Relaxed surfaces of LaMn2Ni3 (P6/mmm)

Miller indices refer to the conventional cell with roughly a = 5.2 Å, c = 4.0 Å. A slab's termination, or an adsorbate's site, needn't be the most stable one. Unless it was free, the lattice is the bulk crystal's, which may come from another functional.

A (10-10) slab (3 La, 6 Mn and 9 Ni atoms, net moment 25.8 μB), relaxed in r2SCAN with the first 6 atoms held:
18
Lattice="3.9145 0 0 0 5.2603 0 0 0 27.7881" pbc="T T F"
Ni 1.957 0 12.376
La 0 2.63 12.376
Mn 0 0 13.894
Ni 1.957 1.315 14.653
Ni 1.957 3.945 14.653
Mn 0 2.63 15.413
La 0 0 7.801
Ni 1.957 2.63 7.99
Mn 0 2.63 9.359
Ni 1.957 1.29 10.091
Ni 1.957 3.97 10.091
Mn 0 0 10.837
La 0 0 16.943
Ni 1.957 2.63 16.933
Mn 0 2.63 18.651
Ni 1.957 1.203 18.994
Ni 1.957 4.058 18.994
Mn 0 0 20.063

A (11-21) slab (10 La, 20 Mn and 30 Ni atoms, net moment 88.8 μB), relaxed in r2SCAN:
60
Lattice="6.557 0 0 -0.4538 13.1061 0 0 0 26.5556" pbc="T T F"
Ni 6.252 0.301 8.34
La 4.13 2.306 8.773
Mn 6.376 4.48 8.818
Mn 1.846 6.576 8.818
Mn -0.358 11.037 8.8
Mn 1.623 13.075 8.807
La 4.173 8.666 8.926
Ni 0.838 2.22 9.098
Ni 4.107 5.546 9.108
Ni 0.734 8.815 9.109
Ni 3.924 12.178 9.104
Ni 1.98 4.411 9.984
Ni 1.8 10.936 9.989
Ni 3.255 0.009 11.083
La 6.556 0 11.114
Mn 2.144 2.198 11.094
Ni 6.424 3.29 11.083
Mn 4.208 4.323 11.103
Ni 3.058 6.571 11.07
Mn 1.944 8.735 11.106
Ni 6.209 9.83 11.067
Mn 3.997 10.874 11.09
La -0.149 6.481 11.169
Ni 4.348 2.127 12.167
Ni 4.15 8.668 12.151
Ni 2.216 1.029 13.276
Mn 0.007 2.13 13.287
La 2.11 4.296 13.278
Ni 5.388 4.296 13.278
Mn 4.213 6.462 13.269
Ni 2.004 7.563 13.279
Mn -0.201 8.68 13.27
La 1.883 10.849 13.278
Ni 5.162 10.849 13.278
Mn 3.968 13.017 13.286
Ni -0.128 6.464 14.389
Ni -0.383 13.029 14.405
La 4.369 2.11 15.386
La 4.221 8.592 15.441
Mn 1.822 12.962 15.449
Ni 1.162 2.02 15.486
Mn 0.012 4.268 15.453
Ni 4.353 5.301 15.472
Mn 2.076 6.393 15.462
Ni 0.965 8.582 15.473
Mn -0.231 10.823 15.465
Ni 4.114 11.867 15.488
Ni 2.24 4.18 16.572
Ni 1.966 10.762 16.567
Ni 0.113 3.045 17.447
Ni 3.033 12.882 17.447
Ni 3.382 6.371 17.458
Ni -0.157 9.519 17.452
La -0.407 13.031 17.629
Mn 2.374 2.015 17.738
Mn 4.401 4.111 17.738
Mn 2.143 8.622 17.749
La 0.09 6.285 17.783
Mn 4.125 10.66 17.755
Ni 4.525 8.29 18.216

A (11-20) slab (8 La, 16 Mn and 24 Ni atoms, net moment 72.4 μB), relaxed in r2SCAN:
48
Lattice="7.829 0 0 0 9.1111 0 0 0 26.1606" pbc="T T F"
Ni 5.872 2.371 8.231
Ni 1.957 6.74 8.231
Mn 0.197 1.421 8.981
Mn 3.718 1.421 8.981
Mn 4.111 7.69 8.981
Mn 7.632 7.69 8.981
La 0 4.556 9.095
La 3.914 4.556 9.095
Ni 5.872 0.18 9.466
Ni 1.957 8.931 9.466
Ni 1.957 2.289 10.445
Ni 5.872 6.822 10.445
Ni 5.872 2.342 10.501
Ni 1.957 6.769 10.501
Mn 0.014 3.047 11.746
Mn 3.901 3.047 11.746
Ni 1.957 4.549 11.717
Ni 5.872 4.562 11.717
Mn 3.928 6.064 11.746
Mn 7.815 6.064 11.746
La 0 0 11.787
La 3.914 0 11.787
Ni 1.957 2.274 13.087
Ni 5.872 2.282 13.073
Ni 1.957 6.829 13.073
Ni 5.872 6.838 13.087
Ni 5.872 0.006 14.443
Mn 3.928 1.508 14.415
Mn 7.815 1.508 14.415
La 0 4.556 14.374
La 3.914 4.556 14.374
Mn 0.014 7.603 14.415
Mn 3.901 7.603 14.415
Ni 1.957 9.105 14.443
Ni 1.957 2.213 15.66
Ni 5.872 2.267 15.716
Ni 1.957 6.844 15.716
Ni 5.872 6.898 15.66
Ni 1.957 4.376 16.695
Ni 5.872 4.735 16.695
La 0 0 17.066
La 3.914 0 17.066
Mn 4.111 3.134 17.179
Mn 7.632 3.134 17.179
Mn 0.197 5.977 17.179
Mn 3.718 5.977 17.179
Ni 1.957 2.184 17.93
Ni 5.872 6.927 17.93

A (20-21) slab (12 La, 24 Mn and 36 Ni atoms, net moment 106 μB), relaxed in r2SCAN:
72
Lattice="9.432 0 0 -2.9337 10.1033 0 0 0 27.4524" pbc="T T F"
La 0.62 0.172 8.054
Mn 1.816 8.842 8.344
Mn 3.287 3.6 8.374
Ni 6.325 0.526 9.02
Mn 7.992 2.46 8.99
Ni 1.033 2.765 8.974
Mn 6.55 7.264 9.006
Ni 4.065 7.959 9.005
Ni -0.576 8.331 8.972
Ni 5.525 2.821 9.101
Ni 4.621 5.611 9.081
La 1.415 5.905 9.499
La 3.575 1.015 10.049
Mn 6.578 4.672 10.24
Mn 5.067 9.657 10.385
Ni 0.147 1.393 10.774
Ni -0.546 3.936 10.767
Ni 4.116 3.965 10.791
Ni -1.303 6.496 10.763
Ni 2.66 8.946 10.782
Ni -2.071 8.988 10.777
Mn 1.805 3.278 11.148
Mn 0.335 8.293 11.156
La 4.887 6.886 11.655
La 6.711 1.963 11.818
Mn 1.764 0.513 12.425
Mn 0.324 5.573 12.415
Ni 7.376 4.893 12.689
Ni 5.91 9.926 12.73
Ni 3.414 2.357 12.787
Ni 2.674 4.903 12.758
Ni 1.937 7.39 12.752
Ni 1.196 9.931 12.782
Mn 5.026 4.191 13.067
Mn 3.544 9.255 13.066
La -1.292 7.835 13.647
La 0.456 2.877 13.805
Mn 5.053 1.458 14.386
Mn 3.57 6.522 14.386
Ni 2.686 0.787 14.722
Ni 7.4 0.781 14.671
Ni 6.659 3.322 14.701
Ni 5.922 5.809 14.694
Ni 5.182 8.355 14.665
Ni 1.22 5.82 14.763
Mn 0.334 0.097 15.027
Mn -1.16 5.139 15.037
La 1.885 8.749 15.635
La 3.709 3.826 15.798
Mn 8.261 2.42 16.297
Mn 6.792 7.434 16.304
Ni 1.235 1.724 16.675
Ni 5.936 1.766 16.671
Ni 0.467 4.216 16.69
Ni 4.48 6.747 16.662
Ni -0.29 6.776 16.686
Ni -0.983 9.319 16.678
Mn 3.529 1.056 17.067
Mn 2.019 6.04 17.213
La 5.021 9.697 17.404
La 7.181 4.808 17.953
Ni 5.205 0.083 18.432
Ni 4.531 2.753 18.447
Mn 2.046 3.449 18.446
Ni 3.975 5.102 18.371
Ni 3.071 7.891 18.352
Ni -0.259 2.381 18.481
Ni -1.869 7.948 18.478
Mn 0.604 8.252 18.463
Mn 6.78 1.87 19.109
Mn 5.309 7.112 19.078
La 1.478 0.437 19.398

A (30-31) slab (16 La, 32 Mn and 48 Ni atoms, net moment 140.8 μB), relaxed in r2SCAN:
96
Lattice="10.5206 0 0 2.6301 12.5961 0 0 0 26.9658" pbc="T T F"
Ni 10.52 10.933 8.146
Mn 10.526 8.425 8.348
Mn 7.888 4.137 8.439
Mn 2.633 4.151 8.395
Mn 5.255 8.481 8.451
La 5.365 0.004 8.56
La 10.415 0.002 8.559
Ni 4.053 6.19 8.842
Ni 6.461 6.188 8.84
Ni 9.318 6.181 8.849
Ni 11.73 6.182 8.849
Ni 7.889 1.804 9.343
Ni 2.631 1.851 9.35
Mn 2.633 7.946 9.7
Mn 7.887 7.95 9.683
Mn 5.259 12.074 9.911
La 5.239 3.711 9.991
La 10.542 3.708 9.992
Ni 3.978 9.981 10.002
Ni 6.539 9.979 10.002
Ni 9.231 9.974 9.954
Ni 11.812 9.975 9.954
Mn 10.521 12.113 10.112
Ni 2.636 5.461 10.686
Ni 7.884 5.474 10.682
Ni 1.293 1.007 11.345
Ni 3.967 1.005 11.343
Mn 7.889 3.119 11.343
La 5.264 7.365 11.339
La 10.516 7.376 11.318
Ni 6.522 1.037 11.38
Ni 9.256 1.038 11.382
Mn 2.632 3.103 11.406
Mn 2.617 11.505 11.358
Mn 7.903 11.5 11.359
Ni 2.62 9.104 12.009
Ni 7.9 9.096 12.006
Mn 5.234 2.571 12.816
Mn 10.547 2.572 12.821
Ni 1.31 4.664 12.791
Ni 3.95 4.664 12.795
Ni 6.571 4.655 12.788
Ni 9.21 4.655 12.784
Mn 7.896 6.742 12.79
Mn 2.625 6.752 12.772
La 10.52 10.948 12.835
La 5.26 10.991 12.764
Ni 5.246 0.177 13.482
Ni 10.535 0.177 13.484
La 7.891 2.002 14.131
Mn 2.657 10.379 14.149
Mn 7.864 10.379 14.145
La 2.631 1.959 14.201
Mn 5.265 6.199 14.194
Mn 10.515 6.208 14.176
Ni 3.94 8.287 14.171
Ni 6.58 8.286 14.174
Ni 9.201 8.295 14.182
Ni 11.84 8.296 14.178
Ni 5.27 3.846 14.957
Ni 10.512 3.854 14.96
Mn 5.274 1.445 15.608
Mn 10.508 1.45 15.607
La 2.626 5.585 15.626
La 7.895 5.575 15.648
Mn 5.259 9.848 15.56
Mn 10.522 9.831 15.623
Ni 3.923 11.946 15.622
Ni 6.597 11.943 15.62
Ni 9.155 11.912 15.584
Ni 11.889 11.914 15.586
Ni 5.255 7.489 16.28
Ni 10.527 7.477 16.284
Mn 7.89 0.838 16.854
Ni 1.351 2.971 16.964
Ni 3.913 2.969 16.964
Ni 6.599 2.975 17.011
Ni 9.18 2.976 17.012
La 2.651 9.24 16.975
La 7.869 9.242 16.974
Mn 2.631 0.877 17.055
Mn 5.258 5.004 17.266
Mn 10.524 5.001 17.283
Ni 5.26 11.1 17.616
Ni 10.522 11.146 17.623
Ni 1.43 6.763 18.125
Ni 3.837 6.761 18.124
Ni 6.681 6.768 18.117
Ni 9.093 6.77 18.117
La 5.366 0.353 18.407
La 10.416 0.35 18.406
Mn 2.635 4.47 18.514
Mn 10.523 8.813 18.527
Mn 7.885 4.526 18.618
Mn 5.257 8.799 18.57
Ni 7.891 2.017 18.82

A (21-31) slab (7 La, 14 Mn and 21 Ni atoms, net moment 62.2 μB), relaxed in r2SCAN with the first 15 atoms held:
42
Lattice="6.557 0 0 2.5638 9.0769 0 0 0 26.6727" pbc="T T F"
Mn 6.784 3.312 11.498
Ni 4.56 2.252 11.76
Mn 2.337 1.192 12.023
Ni 2.45 3.61 12.548
Ni 3.732 8.149 12.548
La 7.011 8.149 12.548
Mn 2.564 6.028 13.074
Ni 6.897 4.968 13.336
Mn 4.674 3.908 13.599
Ni 3.505 1.788 14.124
La 6.784 1.788 14.124
Ni 4.787 6.326 14.124
Mn 4.901 8.745 14.65
Ni 2.677 7.685 14.912
Mn 7.011 6.624 15.175
La 6.552 0.338 7.987
Ni 2.978 0.101 8.12
Mn 4.582 6.906 8.282
Mn 6.638 4.76 8.754
Ni 2.302 5.953 8.788
La 2.708 2.961 9.302
Ni 6.788 7.203 9.405
Ni 5.693 2.591 9.509
Mn 4.402 0.536 9.991
Ni 4.705 8.591 10.225
Mn 2.501 7.576 10.449
Ni 6.666 0.874 11.004
Ni 7.91 5.4 10.957
La 4.738 5.549 11.06
La 2.624 4.526 15.698
Ni 5.865 4.532 15.677
Ni 7.109 9 15.692
Ni 2.357 1.34 16.422
Mn 4.64 2.257 16.368
Mn 0.102 0.321 16.895
Ni 6.975 2.781 17.033
Ni 8.297 7.111 17.119
La 5.044 7.407 17.419
Ni 4.799 4.182 17.773
Mn 7.105 5.023 17.964
Mn 2.584 2.894 18.34
Ni 2.902 5.424 18.316

A (21-30) slab (14 La, 28 Mn and 42 Ni atoms, net moment 124.1 μB), relaxed in r2SCAN:
84
Lattice="7.829 0 0 0 13.9174 0 0 0 27.6928" pbc="T T F"
La 5.91 0.233 8.01
Ni 2.003 7.04 8.159
Mn 0.091 11.005 8.358
Mn 3.917 11.004 8.358
Mn 4.129 8.06 8.789
Mn 7.707 8.06 8.789
Ni 2.007 2.56 8.911
Ni 5.917 2.681 9.01
Ni 2.003 9.435 8.967
Ni 5.918 9.665 9.122
La 0.093 4.91 9.374
La 3.914 4.91 9.373
Ni 5.918 11.971 9.599
Ni 2.005 11.794 9.715
Mn 0.063 1.916 10.118
Mn 3.946 1.918 10.123
Ni 2.004 7.437 10.403
Ni 5.918 7.437 10.368
Ni 2.005 0.497 10.486
Ni 5.919 0.527 10.626
Mn 0.066 12.97 10.601
Mn 3.942 12.969 10.604
Ni 2.004 3.006 11.27
La 0.069 9.948 11.295
La 3.937 9.948 11.295
Ni 5.919 2.971 11.359
Mn 0.04 6.92 11.756
Mn 3.967 6.92 11.756
Ni 5.919 5.44 12.043
Ni 2.004 5.452 12.048
Ni 5.919 12.441 12.148
Ni 2.004 12.456 12.162
Mn 0.053 3.976 12.37
Mn 3.956 3.977 12.37
La 0.078 0.994 13.041
La 3.933 0.995 13.043
Ni 2.004 7.922 12.967
Ni 5.918 7.929 12.958
Mn 0.044 11.939 13.576
Mn 3.964 11.939 13.575
Ni 2.004 3.485 13.836
Ni 5.918 10.435 13.836
Ni 5.919 3.474 13.857
Ni 2.004 10.441 13.857
Mn 0.049 8.937 14.118
Mn 3.958 8.937 14.117
La 0.019 5.964 14.65
La 3.992 5.964 14.651
Ni 2.004 12.947 14.735
Ni 5.919 12.954 14.726
Mn 0.041 2.982 15.323
Mn 3.967 2.982 15.323
Ni 2.004 8.435 15.544
Ni 5.918 8.42 15.531
Ni 2.004 1.518 15.65
Ni 5.918 1.506 15.645
Mn 0.053 0.039 15.937
Mn 3.955 0.038 15.937
Ni 2.005 3.988 16.334
Ni 5.918 3.952 16.423
La 0.023 10.929 16.398
La 3.984 10.928 16.398
Ni 2.005 6.431 17.066
Mn 0.028 7.907 17.089
Mn 3.981 7.906 17.092
Ni 5.919 6.461 17.207
Ni 2.004 13.439 17.325
Ni 5.918 13.439 17.29
Mn 0.032 5.041 17.57
Mn 3.977 5.042 17.575
Ni 5.919 9.082 17.978
Ni 2.004 8.905 18.093
La -0.001 2.049 18.32
La 4.008 2.049 18.319
Ni 2.004 11.211 18.571
Ni 2.003 4.277 18.683
Ni 5.918 11.441 18.726
Ni 5.921 4.399 18.782
Mn 0.214 12.816 18.904
Mn 3.792 12.816 18.904
Mn 0.002 9.873 19.335
Mn 4.005 9.871 19.334
Ni 5.918 13.837 19.534
La 1.995 6.726 19.683

A (21-32) slab (9 La, 18 Mn and 27 Ni atoms, net moment 79.6 μB), relaxed in r2SCAN with the first 18 atoms held:
54
Lattice="6.557 0 0 1.8831 11.0661 0 0 0 26.8441" pbc="T T F"
La 3.993 8.207 11.698
Ni 7.272 8.207 11.698
Mn 6.103 10.348 12.129
Ni 1.997 0.353 12.345
Ni 6.217 5.886 12.345
Mn 6.33 1.423 12.56
La 1.883 3.565 12.991
Ni 5.162 3.565 12.991
Mn 3.993 5.706 13.422
Ni 4.107 1.244 13.638
Ni 1.77 6.777 13.638
Mn 6.103 7.848 13.853
Ni 4.935 9.989 14.284
La 8.213 9.989 14.284
Mn 1.883 1.064 14.715
Ni 6.217 2.135 14.93
Ni 3.88 7.668 14.93
Mn 3.993 3.206 15.146
La 5.976 0.303 8.033
Ni 5.216 10.832 8.069
Mn 2.198 2.046 8.188
Ni 6.482 3.116 8.648
Mn 4.209 4.207 8.587
Ni 4.274 8.625 8.764
La 6.365 6.509 8.963
Ni 3.241 6.46 9.265
Mn 1.952 8.601 9.54
Ni 2.022 4.081 9.698
Ni 6.264 9.577 9.79
Mn 3.898 10.716 9.957
Ni 0.915 1.769 10.387
La 4.05 1.905 10.618
Mn 6.341 3.986 10.824
Ni 4.133 5 11.027
Ni 8.291 10.553 11.029
Mn 1.856 6.057 11.217
La 6.123 5.34 15.582
Ni 2.799 5.366 15.592
Mn 1.688 7.505 15.984
Ni 1.77 3.037 16.187
Ni 5.984 8.593 16.246
Mn 3.769 9.608 16.343
Ni 0.68 0.681 16.837
La 3.799 0.852 17.135
Mn 6.214 2.819 17.439
Ni 3.945 4.083 17.355
Ni 8.123 9.441 17.491
Mn 1.646 4.827 17.845
Ni 6.969 7.083 17.942
La 3.71 7.172 18.296
Ni 5.825 5.065 18.376
Ni 3.803 10.099 18.557
Mn 6.111 9.226 18.778
Mn 6.405 0.239 19.062

A (10-10) slab (12 La, 24 Mn and 36 Ni atoms, net moment 104.8 μB), relaxed in r2SCAN:
72
Lattice="6.557 0 0 -2.7908 12.5615 0 0 0 29.3066" pbc="T T F"
La 0.153 0.016 7.913
La 4.063 3.139 7.913
Ni 3.413 0.346 8.033
Ni 0.81 2.804 8.035
Mn -0.121 4.797 9.193
Mn 3.99 7.851 9.237
Mn 1.55 10.908 9.185
Mn 2.111 1.574 9.55
Ni 1.999 3.909 10.122
Ni 3.794 10.234 10.146
Ni -0.57 11.797 10.116
Ni 4.382 0.773 10.158
Ni -0.162 2.374 10.16
Ni 4.191 5.472 10.154
Ni -0.435 6.989 10.327
Ni 1.863 8.714 10.324
Mn 1.919 6.295 10.636
Mn -0.49 9.407 10.618
Mn 0.022 0.016 10.901
Mn 4.199 3.13 10.902
La -0.18 4.708 12.342
La 3.996 7.852 12.348
La 1.6 10.992 12.328
Ni 5.386 1.574 12.406
Ni 3.034 4.737 12.368
Ni 0.713 7.854 12.363
Ni -1.602 10.958 12.354
La 2.113 1.576 12.475
Mn 4.227 3.166 13.908
Mn 1.882 6.296 13.896
Mn -0.449 9.411 13.903
Mn 3.754 12.527 13.859
Ni 3.883 10.188 14.642
Ni -0.564 11.778 14.647
Ni 4.333 0.785 14.653
Ni -0.117 2.354 14.66
Ni 1.993 3.944 14.665
Ni 4.102 5.502 14.652
Ni -0.34 7.066 14.653
Ni 1.775 8.63 14.655
Mn 2.122 1.604 15.448
Mn -0.231 4.72 15.404
Mn 3.994 7.836 15.411
Mn 1.649 10.966 15.399
La 3.763 12.556 16.832
Ni -1.394 6.278 16.943
Ni 2.843 9.395 16.939
Ni 0.491 12.558 16.901
La 4.277 3.14 16.979
Ni 0.922 3.173 16.953
La 1.881 6.28 16.959
La -0.501 9.423 16.964
Mn 2.088 1.554 18.406
Mn 1.677 11.001 18.404
Mn -0.19 4.724 18.688
Mn 3.958 7.837 18.67
Ni 4.013 5.418 18.983
Ni -0.246 7.143 18.979
Ni 4.285 0.797 19.149
Ni -0.519 11.758 19.146
Ni -0.111 2.335 19.191
Ni 2.082 3.897 19.16
Ni 1.685 8.66 19.153
Ni 3.878 10.223 19.184
Mn 3.766 12.558 19.756
Mn 4.326 3.224 20.121
Mn 1.886 6.281 20.07
Mn -0.559 9.335 20.114
Ni 5.254 1.224 21.273
Ni -1.491 11.328 21.272
La 1.957 1.554 21.394
La 1.813 10.993 21.394
